Relaxed structures from a DFT study of H2 adsorbed on Ru(0001) precovered with 1.3 dmbd per nm²

They can include metastable forms and reference structures, such as a clean host or a free molecule. Learned potentials proposed many of the starting structures, and made any amorphous part.

A slab (C12H22Ru100), relaxed in rev-vdW-DF2 with the first 50 atoms held:
134
Lattice="13.5531 0 0 -6.7765 11.7373 0 0 0 25" pbc="T T F"
Ru 0 1.565 6
Ru 2.711 1.565 6
Ru 5.421 1.565 6
Ru 8.132 1.565 6
Ru 10.842 1.565 6
Ru -1.355 3.912 6
Ru 1.355 3.912 6
Ru 4.066 3.912 6
Ru 6.777 3.912 6
Ru 9.487 3.912 6
Ru -2.711 6.26 6
Ru 0 6.26 6
Ru 2.711 6.26 6
Ru 5.421 6.26 6
Ru 8.132 6.26 6
Ru -4.066 8.607 6
Ru -1.355 8.607 6
Ru 1.355 8.607 6
Ru 4.066 8.607 6
Ru 6.776 8.607 6
Ru -5.421 10.955 6
Ru -2.711 10.955 6
Ru 0 10.955 6
Ru 2.711 10.955 6
Ru 5.421 10.955 6
Ru 1.355 0.782 8.138
Ru 4.066 0.782 8.138
Ru 6.777 0.782 8.138
Ru 9.487 0.782 8.138
Ru 12.198 0.782 8.138
Ru 0 3.13 8.138
Ru 2.711 3.13 8.138
Ru 5.421 3.13 8.138
Ru 8.132 3.13 8.138
Ru 10.843 3.13 8.138
Ru -1.355 5.477 8.138
Ru 1.355 5.477 8.138
Ru 4.066 5.477 8.138
Ru 6.777 5.477 8.138
Ru 9.487 5.477 8.138
Ru -2.711 7.825 8.138
Ru 0 7.825 8.138
Ru 2.711 7.825 8.138
Ru 5.421 7.825 8.138
Ru 8.132 7.825 8.138
Ru -4.066 10.172 8.138
Ru -1.355 10.172 8.138
Ru 1.355 10.172 8.138
Ru 4.066 10.172 8.138
Ru 6.777 10.172 8.138
Ru -5.422 10.947 10.229
Ru 0.009 1.559 10.279
Ru 2.706 1.567 10.271
Ru 5.427 1.566 10.279
Ru 8.127 1.567 10.27
Ru 10.835 1.567 10.252
Ru -1.359 3.917 10.271
Ru 1.366 3.913 10.283
Ru 4.065 3.91 10.283
Ru 6.775 3.914 10.278
Ru 9.485 3.914 10.289
Ru 8.136 6.249 10.268
Ru -2.716 6.265 10.262
Ru 0.008 6.26 10.26
Ru 2.704 6.264 10.274
Ru 5.42 6.269 10.266
Ru -4.055 8.612 10.271
Ru -1.346 8.595 10.288
Ru 1.349 8.605 10.266
Ru 4.067 8.604 10.285
Ru 6.766 8.595 10.271
Ru -2.714 10.954 10.285
Ru -0.008 10.962 10.27
Ru 2.718 10.971 10.273
Ru 5.42 10.961 10.291
Ru 4.099 0.795 12.336
Ru 6.779 0.786 12.338
Ru 9.47 0.817 12.333
Ru 2.743 3.138 12.334
Ru 5.414 3.133 12.341
Ru 8.125 3.122 12.341
Ru -0.014 3.168 12.343
Ru 10.824 3.152 12.339
Ru 1.363 5.442 12.338
Ru -1.393 5.498 12.318
Ru 4.088 5.456 12.333
Ru 6.758 5.452 12.331
Ru 9.509 5.453 12.332
Ru -2.709 7.826 12.332
Ru 5.437 7.804 12.333
Ru 6.756 10.146 12.336
Ru -4.027 10.179 12.345
Ru -1.381 10.196 12.327
Ru 1.375 10.229 12.339
Ru 1.382 0.763 12.436
Ru -0.026 7.827 12.424
Ru 2.71 7.844 12.404
Ru 8.134 7.773 12.416
Ru 4.06 10.193 12.351
Ru 12.21 0.8 12.452
C -1.109 2.244 14.145
H 7.689 7.657 14.076
H 8.63 7.791 14.066
C 2.585 9.335 14.122
C -5.598 11.045 14.097
H -0.256 3.018 14.248
H 7.095 10.281 14.224
H 1.698 10.019 14.327
C 0.792 0.655 14.503
C 12.858 0.9 14.52
C 2.428 7.941 14.548
H 3.485 9.837 14.539
H 11.548 2.661 14.64
H 1.628 5.217 14.61
C 1.085 7.364 14.624
C -0.117 8.137 14.595
H -4.689 10.613 14.568
H -0.075 9.206 14.824
H -1.009 7.647 14.995
H -0.059 5.59 15.108
C 0.977 5.95 15.147
H 4.498 7.801 15.144
H 3.637 6.259 15.252
H 10.97 0.373 15.45
H 2.703 1.145 15.402
H 1.53 2.475 15.443
C 3.529 7.344 15.398
C 1.637 1.382 15.529
H 5.422 10.819 15.523
C 12.045 0.171 15.57
H 1.32 5.916 16.198
H 3.33 7.528 16.472
H 12.346 0.506 16.581
H 1.332 1.091 16.552

A slab (C12H22Ru100), relaxed in rev-vdW-DF2 with the first 50 atoms held:
134
Lattice="13.5531 0 0 -6.7765 11.7373 0 0 0 25" pbc="T T F"
Ru 0 1.565 6
Ru 2.711 1.565 6
Ru 5.421 1.565 6
Ru 8.132 1.565 6
Ru 10.842 1.565 6
Ru -1.355 3.912 6
Ru 1.355 3.912 6
Ru 4.066 3.912 6
Ru 6.777 3.912 6
Ru 9.487 3.912 6
Ru -2.711 6.26 6
Ru 0 6.26 6
Ru 2.711 6.26 6
Ru 5.421 6.26 6
Ru 8.132 6.26 6
Ru -4.066 8.607 6
Ru -1.355 8.607 6
Ru 1.355 8.607 6
Ru 4.066 8.607 6
Ru 6.776 8.607 6
Ru -5.421 10.955 6
Ru -2.711 10.955 6
Ru 0 10.955 6
Ru 2.711 10.955 6
Ru 5.421 10.955 6
Ru 1.355 0.782 8.138
Ru 4.066 0.782 8.138
Ru 6.777 0.782 8.138
Ru 9.487 0.782 8.138
Ru 12.198 0.782 8.138
Ru 0 3.13 8.138
Ru 2.711 3.13 8.138
Ru 5.421 3.13 8.138
Ru 8.132 3.13 8.138
Ru 10.843 3.13 8.138
Ru -1.355 5.477 8.138
Ru 1.355 5.477 8.138
Ru 4.066 5.477 8.138
Ru 6.777 5.477 8.138
Ru 9.487 5.477 8.138
Ru -2.711 7.825 8.138
Ru 0 7.825 8.138
Ru 2.711 7.825 8.138
Ru 5.421 7.825 8.138
Ru 8.132 7.825 8.138
Ru -4.066 10.172 8.138
Ru -1.355 10.172 8.138
Ru 1.355 10.172 8.138
Ru 4.066 10.172 8.138
Ru 6.777 10.172 8.138
Ru -0.005 1.564 10.282
Ru 2.71 1.567 10.275
Ru 5.413 1.57 10.28
Ru 8.133 1.562 10.27
Ru 10.837 1.562 10.269
Ru -1.363 3.913 10.271
Ru 1.354 3.918 10.266
Ru 4.062 3.912 10.27
Ru 6.776 3.913 10.288
Ru 9.491 3.905 10.277
Ru -2.717 6.266 10.271
Ru 0.014 6.256 10.287
Ru 2.711 6.256 10.277
Ru 5.432 6.266 10.28
Ru 8.132 6.252 10.261
Ru -4.06 8.611 10.258
Ru -1.352 8.607 10.278
Ru 1.354 8.62 10.275
Ru 4.066 8.599 10.273
Ru 6.776 8.608 10.269
Ru -2.713 10.95 10.283
Ru -5.419 10.952 10.271
Ru 0.002 10.958 10.264
Ru 2.702 10.953 10.265
Ru 5.433 10.952 10.28
Ru 4.084 0.749 12.326
Ru 6.735 0.807 12.336
Ru -0.036 3.101 12.344
Ru 5.449 3.13 12.327
Ru 8.124 3.154 12.334
Ru 10.843 3.175 12.332
Ru 6.79 5.446 12.335
Ru 9.504 5.444 12.332
Ru -1.392 5.493 12.328
Ru 4.115 5.502 12.347
Ru -2.682 7.825 12.331
Ru -0.029 7.824 12.328
Ru 2.723 7.83 12.316
Ru 5.402 7.839 12.325
Ru 4.118 10.147 12.341
Ru -4.039 10.181 12.337
Ru -1.38 10.162 12.33
Ru 6.807 10.18 12.328
Ru 1.34 0.752 12.358
Ru 9.498 0.776 12.406
Ru 12.197 0.76 12.352
Ru 2.706 3.119 12.404
Ru 1.336 5.499 12.414
Ru 8.122 7.826 12.425
Ru 1.342 10.146 12.437
C 1.355 2.471 14.122
H 7.89 7.415 14.08
H 8.443 8.18 14.078
C 3.95 11.663 14.114
H 0.329 2.911 14.336
H 4.102 10.554 14.323
C 9.436 0.481 14.542
H 11.612 0.459 14.532
H 1.362 1.436 14.533
C 2.499 3.289 14.543
H 4.488 5.351 14.513
H 6.674 1.134 14.603
C 2.351 4.742 14.613
C 1.091 5.422 14.594
C 1.571 9.905 14.608
C 1.492 11.334 14.616
H 0.181 4.868 14.84
H 2.522 9.419 14.844
H 1.095 6.438 15.001
H 0.703 9.38 15.017
C 6.988 0.206 15.141
H 3.633 1.55 15.131
C 3.545 5.529 15.095
H 3.344 6.607 15.1
H -0.619 11.228 15.104
H 10.341 2.342 15.157
H 8.574 2.361 15.25
H 4.566 3.057 15.211
C 9.461 1.727 15.4
C 3.569 2.621 15.38
H 3.81 5.218 16.123
H 7.133 0.523 16.191
H 9.512 1.456 16.473
H 3.331 2.712 16.458

A slab (C12H22Ru100), relaxed in rev-vdW-DF2 with the first 50 atoms held:
134
Lattice="13.5531 0 0 -6.7765 11.7373 0 0 0 25" pbc="T T F"
Ru 0 1.565 6
Ru 2.711 1.565 6
Ru 5.421 1.565 6
Ru 8.132 1.565 6
Ru 10.842 1.565 6
Ru -1.355 3.912 6
Ru 1.355 3.912 6
Ru 4.066 3.912 6
Ru 6.777 3.912 6
Ru 9.487 3.912 6
Ru -2.711 6.26 6
Ru 0 6.26 6
Ru 2.711 6.26 6
Ru 5.421 6.26 6
Ru 8.132 6.26 6
Ru -4.066 8.607 6
Ru -1.355 8.607 6
Ru 1.355 8.607 6
Ru 4.066 8.607 6
Ru 6.776 8.607 6
Ru -5.421 10.955 6
Ru -2.711 10.955 6
Ru 0 10.955 6
Ru 2.711 10.955 6
Ru 5.421 10.955 6
Ru 1.355 0.782 8.138
Ru 4.066 0.782 8.138
Ru 6.777 0.782 8.138
Ru 9.487 0.782 8.138
Ru 12.198 0.782 8.138
Ru 0 3.13 8.138
Ru 2.711 3.13 8.138
Ru 5.421 3.13 8.138
Ru 8.132 3.13 8.138
Ru 10.843 3.13 8.138
Ru -1.355 5.477 8.138
Ru 1.355 5.477 8.138
Ru 4.066 5.477 8.138
Ru 6.777 5.477 8.138
Ru 9.487 5.477 8.138
Ru -2.711 7.825 8.138
Ru 0 7.825 8.138
Ru 2.711 7.825 8.138
Ru 5.421 7.825 8.138
Ru 8.132 7.825 8.138
Ru -4.066 10.172 8.138
Ru -1.355 10.172 8.138
Ru 1.355 10.172 8.138
Ru 4.066 10.172 8.138
Ru 6.777 10.172 8.138
Ru -0.003 1.567 10.269
Ru 2.712 1.567 10.271
Ru 5.428 1.566 10.271
Ru 8.13 1.57 10.266
Ru 10.838 1.567 10.266
Ru -1.363 3.901 10.28
Ru 1.355 3.904 10.289
Ru 4.062 3.913 10.279
Ru 6.777 3.914 10.279
Ru 9.493 3.909 10.273
Ru -2.708 6.268 10.257
Ru 0.003 6.256 10.272
Ru 2.706 6.26 10.271
Ru 5.418 6.265 10.271
Ru 8.129 6.265 10.268
Ru -4.056 8.612 10.261
Ru -1.35 8.595 10.29
Ru 1.347 8.605 10.266
Ru 4.068 8.601 10.281
Ru 6.768 8.61 10.261
Ru -5.42 10.945 10.265
Ru -2.717 10.955 10.285
Ru -0.009 10.965 10.275
Ru 2.713 10.958 10.285
Ru 5.426 10.954 10.285
Ru 1.355 0.782 12.337
Ru 4.071 0.783 12.339
Ru 6.746 0.773 12.331
Ru 9.491 0.777 12.333
Ru 12.228 0.758 12.322
Ru 0.014 3.112 12.331
Ru 2.724 3.115 12.34
Ru 5.378 3.12 12.334
Ru 1.357 5.431 12.34
Ru -1.367 5.48 12.313
Ru 4.082 5.457 12.332
Ru 6.742 5.48 12.346
Ru 9.49 5.506 12.331
Ru -2.715 7.826 12.33
Ru 5.441 7.804 12.329
Ru -4.052 10.194 12.332
Ru -1.381 10.197 12.332
Ru 1.359 10.217 12.337
Ru 4.093 10.182 12.348
Ru 6.77 10.196 12.332
Ru 8.129 3.141 12.41
Ru 10.88 3.135 12.433
Ru -0.031 7.826 12.427
Ru 2.712 7.838 12.406
Ru 8.127 7.853 12.427
C 8.254 4.618 14.117
H 7.661 7.882 14.085
H 8.607 7.936 14.079
C 2.583 9.304 14.127
H 9.146 5.3 14.308
H 1.693 9.984 14.322
H 9.213 0.512 14.533
C 8.417 3.228 14.55
H 7.352 5.125 14.528
H 1.565 5.184 14.542
C 2.409 7.91 14.544
H 3.488 9.798 14.547
C 9.762 2.65 14.613
C 10.966 3.424 14.61
C 1.056 7.348 14.608
C -0.136 8.137 14.598
H -0.083 9.203 14.838
H 10.913 4.489 14.856
H 11.855 2.928 15.009
H -1.034 7.653 14.994
H 10.898 0.858 15.07
C 9.864 1.224 15.101
H -0.107 5.578 15.072
C 0.934 5.925 15.1
H 7.205 1.544 15.243
H 6.354 3.094 15.172
H 3.6 6.212 15.24
H 4.466 7.755 15.175
C 7.323 2.626 15.405
C 3.493 7.295 15.404
H 9.497 1.158 16.143
H 1.295 5.856 16.143
H 7.538 2.792 16.479
H 3.273 7.46 16.477

A slab (C12H22Ru100), relaxed in rev-vdW-DF2 with the first 50 atoms held:
134
Lattice="13.5531 0 0 -6.7765 11.7373 0 0 0 25" pbc="T T F"
Ru 0 1.565 6
Ru 2.711 1.565 6
Ru 5.421 1.565 6
Ru 8.132 1.565 6
Ru 10.842 1.565 6
Ru -1.355 3.912 6
Ru 1.355 3.912 6
Ru 4.066 3.912 6
Ru 6.777 3.912 6
Ru 9.487 3.912 6
Ru -2.711 6.26 6
Ru 0 6.26 6
Ru 2.711 6.26 6
Ru 5.421 6.26 6
Ru 8.132 6.26 6
Ru -4.066 8.607 6
Ru -1.355 8.607 6
Ru 1.355 8.607 6
Ru 4.066 8.607 6
Ru 6.776 8.607 6
Ru -5.421 10.955 6
Ru -2.711 10.955 6
Ru 0 10.955 6
Ru 2.711 10.955 6
Ru 5.421 10.955 6
Ru 1.355 0.782 8.138
Ru 4.066 0.782 8.138
Ru 6.777 0.782 8.138
Ru 9.487 0.782 8.138
Ru 12.198 0.782 8.138
Ru 0 3.13 8.138
Ru 2.711 3.13 8.138
Ru 5.421 3.13 8.138
Ru 8.132 3.13 8.138
Ru 10.843 3.13 8.138
Ru -1.355 5.477 8.138
Ru 1.355 5.477 8.138
Ru 4.066 5.477 8.138
Ru 6.777 5.477 8.138
Ru 9.487 5.477 8.138
Ru -2.711 7.825 8.138
Ru 0 7.825 8.138
Ru 2.711 7.825 8.138
Ru 5.421 7.825 8.138
Ru 8.132 7.825 8.138
Ru -4.066 10.172 8.138
Ru -1.355 10.172 8.138
Ru 1.355 10.172 8.138
Ru 4.066 10.172 8.138
Ru 6.777 10.172 8.138
Ru 8.129 1.562 10.237
Ru -1.356 3.913 10.238
Ru 1.353 8.593 10.247
Ru 0.003 1.572 10.28
Ru 2.713 1.552 10.272
Ru 5.408 1.564 10.264
Ru 10.839 1.561 10.278
Ru 1.345 3.906 10.28
Ru 4.071 3.914 10.275
Ru 6.781 3.911 10.282
Ru 9.488 3.907 10.287
Ru -2.723 6.273 10.264
Ru 0.008 6.256 10.285
Ru 2.714 6.259 10.263
Ru 5.429 6.263 10.276
Ru 8.133 6.256 10.269
Ru -4.057 8.61 10.268
Ru -1.346 8.608 10.282
Ru 4.072 8.603 10.284
Ru 6.772 8.61 10.251
Ru -5.42 10.944 10.278
Ru 0.006 10.95 10.281
Ru -2.706 10.957 10.285
Ru 2.709 10.968 10.279
Ru 5.433 10.96 10.281
Ru 1.36 0.748 12.337
Ru 4.065 0.772 12.336
Ru 6.739 0.785 12.348
Ru 12.229 0.754 12.331
Ru 5.432 3.14 12.323
Ru 10.85 3.127 12.345
Ru 8.147 3.151 12.349
Ru 6.767 5.444 12.33
Ru -1.376 5.509 12.345
Ru 4.102 5.497 12.342
Ru 9.466 5.465 12.322
Ru -2.677 7.834 12.329
Ru -0.021 7.835 12.332
Ru 2.722 7.816 12.33
Ru 5.438 7.805 12.328
Ru -4.043 10.198 12.337
Ru -1.359 10.153 12.339
Ru 6.775 10.193 12.333
Ru -0.028 3.117 12.439
Ru 2.76 3.108 12.351
Ru 1.374 5.447 12.449
Ru 8.149 7.815 12.422
Ru 4.103 10.142 12.352
Ru 1.386 10.156 12.442
Ru 9.485 0.808 12.453
C 8.099 1.325 14.114
C -1.18 4.038 14.106
C 2.51 4.522 14.147
H 8.572 7.662 14.084
H 7.7 8.014 14.075
C 2.744 9.622 14.139
H 7 0.971 14.232
H -1.413 5.163 14.243
H 2.761 3.399 14.257
H 3.835 9.979 14.264
C 9.063 0.31 14.516
C 0.179 3.685 14.504
C 1.142 4.843 14.519
C 1.764 10.635 14.509
H 8.175 2.322 14.595
H 11.54 3.473 14.577
H 3.32 5.094 14.637
H 2.664 8.632 14.627
H -0.358 1.782 15.392
H 1.38 2.13 15.444
H -0.078 6.407 15.43
H 0.358 9.237 15.386
H -0.186 10.924 15.44
H 11.017 0.058 15.451
H 10.384 1.718 15.5
C 0.381 2.585 15.526
C 0.906 5.928 15.55
H 1.673 6.713 15.477
C 0.698 10.274 15.524
C 10.101 0.658 15.564
H 9.697 0.472 16.577
H 0.275 2.99 16.551
H 0.954 5.5 16.569
H 1.099 10.376 16.55

A slab (C12H22Ru100), relaxed in rev-vdW-DF2 with the first 50 atoms held:
134
Lattice="13.5531 0 0 -6.7765 11.7373 0 0 0 25" pbc="T T F"
Ru 0 1.565 6
Ru 2.711 1.565 6
Ru 5.421 1.565 6
Ru 8.132 1.565 6
Ru 10.842 1.565 6
Ru -1.355 3.912 6
Ru 1.355 3.912 6
Ru 4.066 3.912 6
Ru 6.777 3.912 6
Ru 9.487 3.912 6
Ru -2.711 6.26 6
Ru 0 6.26 6
Ru 2.711 6.26 6
Ru 5.421 6.26 6
Ru 8.132 6.26 6
Ru -4.066 8.607 6
Ru -1.355 8.607 6
Ru 1.355 8.607 6
Ru 4.066 8.607 6
Ru 6.776 8.607 6
Ru -5.421 10.955 6
Ru -2.711 10.955 6
Ru 0 10.955 6
Ru 2.711 10.955 6
Ru 5.421 10.955 6
Ru 1.355 0.782 8.138
Ru 4.066 0.782 8.138
Ru 6.777 0.782 8.138
Ru 9.487 0.782 8.138
Ru 12.198 0.782 8.138
Ru 0 3.13 8.138
Ru 2.711 3.13 8.138
Ru 5.421 3.13 8.138
Ru 8.132 3.13 8.138
Ru 10.843 3.13 8.138
Ru -1.355 5.477 8.138
Ru 1.355 5.477 8.138
Ru 4.066 5.477 8.138
Ru 6.777 5.477 8.138
Ru 9.487 5.477 8.138
Ru -2.711 7.825 8.138
Ru 0 7.825 8.138
Ru 2.711 7.825 8.138
Ru 5.421 7.825 8.138
Ru 8.132 7.825 8.138
Ru -4.066 10.172 8.138
Ru -1.355 10.172 8.138
Ru 1.355 10.172 8.138
Ru 4.066 10.172 8.138
Ru 6.777 10.172 8.138
Ru -2.711 10.952 10.234
Ru -0.006 1.568 10.252
Ru 2.719 1.557 10.281
Ru 5.417 1.566 10.272
Ru 8.136 1.567 10.279
Ru 10.838 1.57 10.271
Ru -1.361 3.915 10.284
Ru 1.349 3.92 10.273
Ru 4.077 3.914 10.282
Ru 6.779 3.914 10.284
Ru 9.488 3.914 10.272
Ru -2.706 6.258 10.274
Ru 0 6.264 10.268
Ru 2.715 6.263 10.26
Ru 5.417 6.267 10.274
Ru 8.127 6.266 10.272
Ru -4.07 8.595 10.273
Ru -1.353 8.61 10.282
Ru 1.366 8.599 10.278
Ru 4.06 8.604 10.267
Ru 6.775 8.607 10.273
Ru -5.423 10.96 10.291
Ru -0.003 10.954 10.285
Ru 2.703 10.962 10.27
Ru 5.429 10.971 10.273
Ru 6.813 0.799 12.338
Ru 9.491 0.786 12.339
Ru 12.18 0.816 12.333
Ru 5.455 3.14 12.334
Ru 8.127 3.134 12.341
Ru 10.836 3.128 12.34
Ru -0.022 3.154 12.338
Ru 2.697 3.167 12.342
Ru 4.074 5.445 12.336
Ru -1.346 5.482 12.34
Ru 1.318 5.498 12.318
Ru 6.798 5.457 12.334
Ru 9.482 5.482 12.338
Ru -2.708 7.782 12.335
Ru -0.021 7.828 12.331
Ru 8.173 7.804 12.331
Ru -4.077 10.136 12.348
Ru 1.329 10.193 12.326
Ru 4.086 10.229 12.339
Ru 6.775 10.191 12.349
Ru 4.094 0.766 12.434
Ru 2.682 7.828 12.434
Ru 5.421 7.847 12.408
Ru -1.323 10.167 12.356
Ru 1.367 0.804 12.455
C 1.608 2.236 14.15
C 5.287 9.318 14.125
C -2.882 11.035 14.089
H 2.462 3.009 14.248
H -3.741 10.265 14.225
H 4.405 10.011 14.322
C 3.509 0.644 14.502
C 2.022 0.892 14.523
C 5.11 7.926 14.547
H 6.191 9.81 14.544
H 0.712 2.652 14.646
H 4.273 5.214 14.59
C 3.756 7.368 14.618
C 2.566 8.159 14.603
H -1.975 10.598 14.563
H 2.623 9.227 14.831
H 1.666 7.681 15.001
H 2.589 5.604 15.089
C 3.63 5.952 15.131
H 7.174 7.76 15.165
H 6.293 6.228 15.255
H 5.421 1.128 15.403
C 6.196 7.313 15.405
H 0.135 0.359 15.453
C 4.355 1.365 15.531
H 4.249 2.458 15.452
H -5.41 10.807 15.52
C 1.211 0.158 15.571
H -3.563 8.055 15.736
H 3.972 5.905 16.182
H -3.576 8.344 16.432
H 5.989 7.494 16.478
H 1.512 0.49 16.583
H 4.051 1.068 16.553

A slab (C12H22Ru100), relaxed in rev-vdW-DF2 with the first 50 atoms held:
134
Lattice="13.5531 0 0 -6.7765 11.7373 0 0 0 25" pbc="T T F"
Ru 0 1.565 6
Ru 2.711 1.565 6
Ru 5.421 1.565 6
Ru 8.132 1.565 6
Ru 10.842 1.565 6
Ru -1.355 3.912 6
Ru 1.355 3.912 6
Ru 4.066 3.912 6
Ru 6.777 3.912 6
Ru 9.487 3.912 6
Ru -2.711 6.26 6
Ru 0 6.26 6
Ru 2.711 6.26 6
Ru 5.421 6.26 6
Ru 8.132 6.26 6
Ru -4.066 8.607 6
Ru -1.355 8.607 6
Ru 1.355 8.607 6
Ru 4.066 8.607 6
Ru 6.776 8.607 6
Ru -5.421 10.955 6
Ru -2.711 10.955 6
Ru 0 10.955 6
Ru 2.711 10.955 6
Ru 5.421 10.955 6
Ru 1.355 0.782 8.138
Ru 4.066 0.782 8.138
Ru 6.777 0.782 8.138
Ru 9.487 0.782 8.138
Ru 12.198 0.782 8.138
Ru 0 3.13 8.138
Ru 2.711 3.13 8.138
Ru 5.421 3.13 8.138
Ru 8.132 3.13 8.138
Ru 10.843 3.13 8.138
Ru -1.355 5.477 8.138
Ru 1.355 5.477 8.138
Ru 4.066 5.477 8.138
Ru 6.777 5.477 8.138
Ru 9.487 5.477 8.138
Ru -2.711 7.825 8.138
Ru 0 7.825 8.138
Ru 2.711 7.825 8.138
Ru 5.421 7.825 8.138
Ru 8.132 7.825 8.138
Ru -4.066 10.172 8.138
Ru -1.355 10.172 8.138
Ru 1.355 10.172 8.138
Ru 4.066 10.172 8.138
Ru 6.777 10.172 8.138
Ru -5.422 10.952 10.235
Ru 0.009 1.557 10.28
Ru 2.707 1.566 10.272
Ru 5.426 1.567 10.279
Ru 8.127 1.57 10.272
Ru 10.837 1.568 10.252
Ru -1.361 3.92 10.273
Ru 1.367 3.915 10.281
Ru 4.069 3.914 10.285
Ru 6.778 3.914 10.272
Ru 9.482 3.915 10.284
Ru -2.711 6.264 10.268
Ru 0.005 6.263 10.26
Ru 2.706 6.267 10.273
Ru 5.417 6.266 10.272
Ru 8.137 6.259 10.275
Ru -4.064 8.611 10.282
Ru -1.344 8.599 10.279
Ru 1.349 8.605 10.267
Ru 4.064 8.607 10.275
Ru 6.773 8.596 10.274
Ru -2.713 10.954 10.285
Ru -0.007 10.963 10.269
Ru 2.719 10.971 10.273
Ru 5.421 10.96 10.292
Ru 4.103 0.8 12.338
Ru 6.78 0.786 12.339
Ru 9.469 0.818 12.333
Ru 2.743 3.142 12.334
Ru 5.417 3.134 12.342
Ru 8.126 3.128 12.34
Ru -0.014 3.17 12.343
Ru 10.821 3.154 12.339
Ru 1.364 5.445 12.334
Ru -1.39 5.498 12.319
Ru 4.087 5.456 12.333
Ru 6.771 5.482 12.338
Ru 9.497 5.483 12.341
Ru -2.731 7.829 12.331
Ru 5.464 7.804 12.331
Ru 8.135 7.783 12.335
Ru -1.382 10.193 12.326
Ru 1.376 10.23 12.338
Ru 4.064 10.191 12.35
Ru 1.384 0.766 12.434
Ru -0.029 7.828 12.43
Ru 2.711 7.846 12.409
Ru 6.766 10.136 12.351
Ru -4.033 10.167 12.356
Ru 12.209 0.804 12.455
C -1.1 2.24 14.147
C 2.586 9.323 14.121
C -5.591 11.039 14.091
H -0.247 3.014 14.247
H 7.106 10.266 14.229
H 1.704 10.014 14.323
C 0.799 0.649 14.503
C 12.865 0.896 14.523
H 3.492 9.819 14.535
H 11.557 2.657 14.643
H 1.599 5.22 14.645
C 1.067 7.369 14.631
C 2.417 7.932 14.551
C -0.127 8.154 14.603
H -4.68 10.607 14.562
H -0.073 9.224 14.825
H -1.024 7.676 15.006
H -0.093 5.605 15.114
H 4.486 7.769 15.145
C 0.945 5.959 15.165
H 3.605 6.239 15.26
H 2.713 1.139 15.396
H 1.537 2.467 15.447
C 3.512 7.326 15.402
H 10.978 0.366 15.451
C 1.647 1.374 15.528
H 5.433 10.815 15.529
C 12.053 0.167 15.573
H 1.269 5.939 16.223
H 3.317 7.516 16.475
H 12.353 0.504 16.584
H 1.347 1.078 16.551
H -5.615 10.261 18.074
H -6.058 10.663 18.528

A slab (C12H22Ru100), relaxed in rev-vdW-DF2 with the first 50 atoms held:
134
Lattice="13.5531 0 0 -6.7765 11.7373 0 0 0 25" pbc="T T F"
Ru 0 1.565 6
Ru 2.711 1.565 6
Ru 5.421 1.565 6
Ru 8.132 1.565 6
Ru 10.842 1.565 6
Ru -1.355 3.912 6
Ru 1.355 3.912 6
Ru 4.066 3.912 6
Ru 6.777 3.912 6
Ru 9.487 3.912 6
Ru -2.711 6.26 6
Ru 0 6.26 6
Ru 2.711 6.26 6
Ru 5.421 6.26 6
Ru 8.132 6.26 6
Ru -4.066 8.607 6
Ru -1.355 8.607 6
Ru 1.355 8.607 6
Ru 4.066 8.607 6
Ru 6.776 8.607 6
Ru -5.421 10.955 6
Ru -2.711 10.955 6
Ru 0 10.955 6
Ru 2.711 10.955 6
Ru 5.421 10.955 6
Ru 1.355 0.782 8.138
Ru 4.066 0.782 8.138
Ru 6.777 0.782 8.138
Ru 9.487 0.782 8.138
Ru 12.198 0.782 8.138
Ru 0 3.13 8.138
Ru 2.711 3.13 8.138
Ru 5.421 3.13 8.138
Ru 8.132 3.13 8.138
Ru 10.843 3.13 8.138
Ru -1.355 5.477 8.138
Ru 1.355 5.477 8.138
Ru 4.066 5.477 8.138
Ru 6.777 5.477 8.138
Ru 9.487 5.477 8.138
Ru -2.711 7.825 8.138
Ru 0 7.825 8.138
Ru 2.711 7.825 8.138
Ru 5.421 7.825 8.138
Ru 8.132 7.825 8.138
Ru -4.066 10.172 8.138
Ru -1.355 10.172 8.138
Ru 1.355 10.172 8.138
Ru 4.066 10.172 8.138
Ru 6.777 10.172 8.138
Ru -0.001 10.952 10.234
Ru -0.004 1.57 10.272
Ru 2.705 1.568 10.252
Ru 5.43 1.557 10.28
Ru 8.128 1.566 10.272
Ru 10.847 1.567 10.279
Ru -1.354 3.914 10.272
Ru 1.35 3.915 10.284
Ru 4.06 3.92 10.273
Ru 6.788 3.915 10.282
Ru 9.49 3.914 10.284
Ru -2.715 6.266 10.272
Ru 0.005 6.258 10.275
Ru 2.71 6.264 10.268
Ru 5.426 6.263 10.26
Ru 8.128 6.267 10.274
Ru -4.068 8.607 10.275
Ru -1.359 8.595 10.273
Ru 1.357 8.611 10.282
Ru 4.077 8.599 10.279
Ru 6.77 8.605 10.266
Ru -5.413 10.971 10.274
Ru -2.711 10.96 10.291
Ru 2.708 10.954 10.285
Ru 5.414 10.962 10.269
Ru 1.337 0.817 12.333
Ru 9.524 0.799 12.338
Ru 12.201 0.786 12.339
Ru -0.006 3.128 12.34
Ru 8.165 3.141 12.334
Ru 10.838 3.134 12.341
Ru 2.689 3.154 12.339
Ru 5.407 3.17 12.343
Ru 6.785 5.444 12.336
Ru -1.36 5.482 12.338
Ru 1.365 5.482 12.341
Ru 4.03 5.498 12.319
Ru 9.509 5.456 12.333
Ru -2.668 7.804 12.331
Ru 0.004 7.782 12.335
Ru 2.691 7.829 12.331
Ru -4.068 10.191 12.349
Ru 4.04 10.193 12.326
Ru 6.796 10.23 12.339
Ru 6.805 0.766 12.433
Ru 5.392 7.828 12.431
Ru 8.133 7.845 12.408
Ru -1.365 10.136 12.35
Ru 1.388 10.167 12.356
Ru 4.077 0.804 12.454
C 4.32 2.24 14.146
C 8.008 9.322 14.122
C -0.171 11.039 14.09
H 5.174 3.014 14.246
H -1.029 10.267 14.227
H 7.123 10.01 14.324
C 6.219 0.648 14.502
C 4.732 0.896 14.522
C 7.841 7.93 14.549
H -4.641 9.82 14.537
H 3.423 2.657 14.64
H 7.025 5.211 14.618
C 6.493 7.361 14.621
C 5.297 8.145 14.602
H 0.738 10.605 14.562
H 5.349 9.213 14.831
H 4.402 7.662 15.005
H 5.338 5.594 15.105
C 6.376 5.949 15.148
H -3.644 7.774 15.153
H 9.033 6.24 15.259
H 8.132 1.139 15.396
C 8.935 7.326 15.403
H 2.844 0.369 15.452
C 7.066 1.372 15.528
H 6.955 2.465 15.45
H -2.704 10.815 15.523
C 3.919 0.166 15.572
H 6.712 5.917 16.202
H 8.733 7.511 16.476
H 4.22 0.501 16.583
H 6.767 1.075 16.552
H 8.75 4.383 18.201
H 8.17 4.709 18.55
